Relaxed structures: Fm-3m Pt(111) on P21/m PbTi3O7(001)

7 cells of Pt(111) on 2 of PbTi3O7(001), with [12-3] along [1-10]; the film is strained by +3.4% and +3.3% in the plane and −3.9% along its normal. The learned potential PET-MAD placed the film on the substrate, for up to three pairs of terminations. DFT then relaxed up to 6 Å on each side of the interface, with the rest of the substrate held and the rest of the film rigid, and the same atoms of each slab alone.

The interface (O56Pb8Pt42Ti24), relaxed in r2SCAN+rVV10:
130
Lattice="3.8079 6.5848 0 -3.8079 6.5848 0 0 0 48" pbc="T T F"
O -2.853 7.474 7.392
O 0.955 7.474 7.392
O 0.955 3.872 7.871
O 0.955 10.457 7.871
Ti -2.852 5.826 8.119
Ti 0.956 5.826 8.119
O -0.95 5.766 8.412
O 2.858 5.766 8.412
Ti 0.956 2.302 8.669
Ti 0.956 8.887 8.669
O -0.95 1.983 9.251
O -0.95 8.568 9.251
O -2.853 6.561 9.878
O 0.954 6.561 9.878
Ti -0.949 6.417 10.288
Ti 2.859 6.417 10.288
O 0.954 2.863 10.669
O 0.954 9.448 10.669
O -0.948 4.82 11.001
O -0.948 11.405 11.001
Ti -0.954 2.895 11.135
Ti -0.954 9.48 11.135
O -0.953 7.525 11.798
O 2.855 7.525 11.798
O -0.952 3.151 12.958
O -0.952 9.736 12.958
Pb 0.952 4.875 13.209
Pb 0.952 11.46 13.209
Ti -0.952 7.86 13.74
Ti 2.856 7.86 13.74
O -2.856 8.067 14.027
O 0.952 8.067 14.027
O -0.952 6.071 14.228
O 2.856 6.071 14.228
O 0.952 4.048 15.397
O 0.952 10.633 15.397
O -0.952 2.053 15.598
O -0.952 8.638 15.598
Ti 0.952 2.26 15.885
Ti 0.952 8.844 15.885
Pb -0.952 5.244 16.416
Pb 2.856 5.244 16.416
O -2.856 6.969 16.667
O 0.952 6.968 16.667
O 0.952 2.64 17.841
O 0.952 9.225 17.841
Ti -2.856 7.252 18.465
Ti 0.952 7.252 18.465
O -2.856 5.335 18.753
O 0.952 5.335 18.753
O -0.952 7.33 18.869
O 2.856 7.33 18.869
Ti 0.952 3.701 19.433
Ti 0.952 10.285 19.433
O -0.952 3.442 19.895
O -0.952 10.027 19.895
O -2.856 8.203 20.343
O 0.952 8.203 20.343
Ti -0.952 7.944 20.805
Ti 2.856 7.944 20.805
O 0.952 4.314 21.369
O 0.952 10.899 21.369
O -0.952 6.31 21.485
O 2.856 6.31 21.485
Ti -0.952 4.393 21.773
Ti -0.952 10.977 21.773
O -0.962 2.417 22.387
O -0.943 8.996 22.387
O -0.931 4.663 23.559
O -0.975 11.224 23.572
Pb 0.952 6.36 23.924
Pb -2.868 6.292 24.008
Ti -0.948 2.779 24.319
Ti -0.96 9.316 24.329
O 0.954 2.945 24.641
O 0.944 9.554 24.642
O -0.952 7.56 24.824
O 2.85 7.601 24.87
O -0.959 3.673 26.053
O -0.952 10.09 26.178
O -2.881 5.558 26.3
O 0.972 5.647 26.287
Ti 0.949 3.77 26.412
Ti 0.956 10.271 26.443
Pb 2.802 6.987 27.206
Pb -0.959 6.811 27.267
O 1.145 8.847 27.62
O 0.745 2.633 27.765
Pt 0.384 3.098 29.691
Pt -1.822 5.068 29.702
Pt 0.871 5.941 29.745
Pt 1.345 8.922 29.655
Pt 3.635 6.861 29.832
Pt -0.76 10.751 29.769
Pt -1.253 7.842 29.864
Pt -1.256 3.414 31.868
Pt 1.927 7.242 31.925
Pt 0.886 1.56 32.002
Pt 1.412 4.364 31.954
Pt -0.748 6.243 31.997
Pt -0.165 9.133 31.976
Pt 0.365 11.916 32.002
Pt -0.764 1.873 34.109
Pt -0.209 4.666 34.112
Pt 2.494 5.646 34.115
Pt -2.38 6.583 34.142
Pt 0.34 7.524 34.121
Pt -1.817 9.407 34.127
Pt 0.92 10.349 34.117
Pt 0.342 3.135 36.269
Pt -1.834 5.017 36.269
Pt 0.886 5.957 36.269
Pt 3.606 6.898 36.269
Pt -1.29 7.839 36.269
Pt 1.43 8.779 36.269
Pt -0.746 10.661 36.269
Pt 0.888 1.568 38.427
Pt -1.288 3.45 38.427
Pt 1.432 4.391 38.427
Pt -0.744 6.272 38.427
Pt 1.976 7.213 38.427
Pt -0.2 9.094 38.427
Pt 0.344 11.916 38.427
Pt -0.74 1.884 40.621
Pt -0.196 4.706 40.621
Pt 2.524 5.647 40.621
Pt -2.372 6.587 40.621
Pt 0.348 7.528 40.621
Pt -1.828 9.409 40.621
Pt 0.892 10.35 40.621

The strained slab of Fm-3m Pt(111) alone (Pt42), relaxed in r2SCAN+rVV10:
42
Lattice="3.8079 6.5848 0 -3.8079 6.5848 0 0 0 24" pbc="T T F"
Pt 0.328 3.132 6.592
Pt -1.848 5.014 6.592
Pt 0.873 5.955 6.592
Pt 3.592 6.895 6.591
Pt -1.304 7.836 6.592
Pt 1.416 8.778 6.592
Pt -0.761 10.659 6.591
Pt 0.871 1.56 8.79
Pt -1.305 3.442 8.79
Pt 1.415 4.382 8.789
Pt -0.761 6.264 8.789
Pt 1.959 7.205 8.789
Pt -0.217 9.086 8.789
Pt 0.327 11.908 8.79
Pt -0.76 1.869 10.934
Pt -0.216 4.692 10.934
Pt 2.503 5.632 10.934
Pt -2.392 6.573 10.934
Pt 0.328 7.514 10.934
Pt -1.848 9.395 10.934
Pt 0.871 10.336 10.934
Pt 0.33 3.123 13.081
Pt -1.846 5.005 13.081
Pt 0.874 5.946 13.081
Pt 3.594 6.886 13.081
Pt -1.302 7.827 13.081
Pt 1.418 8.768 13.081
Pt -0.758 10.649 13.081
Pt 0.877 1.557 15.239
Pt -1.299 3.438 15.239
Pt 1.421 4.379 15.239
Pt -0.755 6.26 15.239
Pt 1.965 7.201 15.239
Pt -0.211 9.082 15.239
Pt 0.333 11.904 15.239
Pt -0.751 1.872 17.433
Pt -0.207 4.694 17.433
Pt 2.513 5.635 17.433
Pt -2.383 6.576 17.433
Pt 0.337 7.516 17.433
Pt -1.839 9.398 17.433
Pt 0.881 10.338 17.433

The interface (O56Pb8Pt42Ti24), relaxed in r2SCAN+rVV10:
130
Lattice="3.8079 6.5848 0 -3.8079 6.5848 0 0 0 46.08" pbc="T T F"
O -0.954 7.757 6.502
O 2.854 7.757 6.502
Pb 0.947 2.668 6.754
Pb 0.947 9.253 6.754
O -0.954 4.562 7.661
Ti -0.957 6.394 7.708
Ti 2.851 6.394 7.708
O -0.954 11.147 7.661
O -2.86 6.572 7.998
O 0.948 6.572 7.998
O 0.948 2.515 9.066
O 0.948 9.1 9.066
O -0.955 7.141 9.524
O 2.852 7.141 9.524
Ti -2.859 7.363 9.791
Ti 0.949 7.363 9.791
Pb -0.955 3.824 9.912
Pb -0.955 10.409 9.912
O -2.86 5.472 10.514
O 0.949 5.472 10.514
O -2.859 7.718 11.686
O 0.949 7.718 11.686
Ti -2.856 5.727 12.307
Ti 0.952 5.727 12.307
O 0.952 3.81 12.595
O 0.952 10.395 12.595
O -0.952 5.806 12.711
O 2.856 5.806 12.711
Ti 0.952 2.176 13.275
Ti 0.952 8.76 13.275
O -0.952 1.917 13.737
O -0.952 8.502 13.737
O -2.856 6.678 14.185
O 0.952 6.678 14.185
Ti -0.952 6.419 14.647
Ti 2.856 6.419 14.647
O 0.952 2.789 15.211
O 0.952 9.374 15.211
O -0.952 4.785 15.327
O -0.952 11.37 15.327
Ti -0.952 2.868 15.615
Ti -0.952 9.453 15.615
O -0.952 7.479 16.239
O 2.856 7.479 16.239
O -0.952 3.151 17.413
O -0.952 9.736 17.413
Pb 0.952 4.875 17.664
Pb 0.952 11.46 17.664
Ti -0.952 7.86 18.195
Ti 2.856 7.86 18.195
O -2.856 8.067 18.482
O 0.952 8.067 18.482
O -0.952 6.071 18.683
O 2.856 6.071 18.683
O 0.952 4.048 19.852
O 0.952 10.633 19.852
O -0.952 2.053 20.053
O -0.952 8.638 20.053
Ti 0.952 2.26 20.34
Ti 0.952 8.844 20.34
Pb -0.952 5.244 20.871
Pb 2.856 5.244 20.871
O -2.856 6.969 21.122
O 0.952 6.968 21.122
O 0.962 2.628 22.307
O 0.948 9.215 22.291
Ti -2.854 7.249 22.916
Ti 0.957 7.247 22.916
O -2.875 5.324 23.17
O 0.978 5.327 23.208
O -0.949 7.287 23.326
O 2.863 7.306 23.337
Ti 0.971 3.705 23.89
Ti 0.937 10.295 23.873
O -0.948 3.518 24.332
O -0.949 10.058 24.379
O -2.855 8.147 24.809
O 0.961 8.172 24.76
Ti -0.939 7.853 25.259
Ti 2.849 7.852 25.27
O 0.957 4.243 25.822
O 0.959 10.92 25.766
O -0.913 6.257 26.024
O 2.796 6.264 26.035
Ti -0.987 4.354 26.163
Ti -0.968 10.937 26.264
O -1.014 2.494 26.713
O -0.817 9.01 26.731
Pt -0.949 5.629 28.649
Pt -1.449 2.802 28.678
Pt 1.288 3.924 28.711
Pt 1.784 6.641 28.722
Pt -0.437 8.536 28.672
Pt 0.118 11.387 28.683
Pt -3.052 7.516 28.775
Pt 0.148 7.039 30.849
Pt -0.376 4.176 30.9
Pt 2.369 5.122 30.949
Pt -2.527 6.017 30.941
Pt 2.912 7.916 30.934
Pt -2 8.896 30.917
Pt 0.784 9.781 30.857
Pt -0.876 10.132 33.048
Pt 0.194 2.625 33.06
Pt -1.995 4.474 33.07
Pt 0.715 5.451 33.057
Pt 3.459 6.373 33.085
Pt -1.428 7.321 33.064
Pt 1.276 8.243 33.065
Pt -1.442 2.919 35.213
Pt 1.278 3.859 35.213
Pt -0.898 5.741 35.213
Pt 1.822 6.681 35.213
Pt -3.074 7.622 35.213
Pt -0.354 8.563 35.213
Pt 0.19 11.385 35.213
Pt -0.352 4.174 37.37
Pt 2.368 5.115 37.37
Pt -2.527 6.055 37.37
Pt 0.192 6.996 37.37
Pt 2.913 7.937 37.37
Pt -1.983 8.877 37.37
Pt 0.736 9.818 37.37
Pt 0.197 2.608 39.565
Pt -1.979 4.489 39.565
Pt 0.741 5.43 39.565
Pt 3.461 6.371 39.565
Pt -1.435 7.311 39.565
Pt 1.285 8.252 39.565
Pt -0.891 10.133 39.565
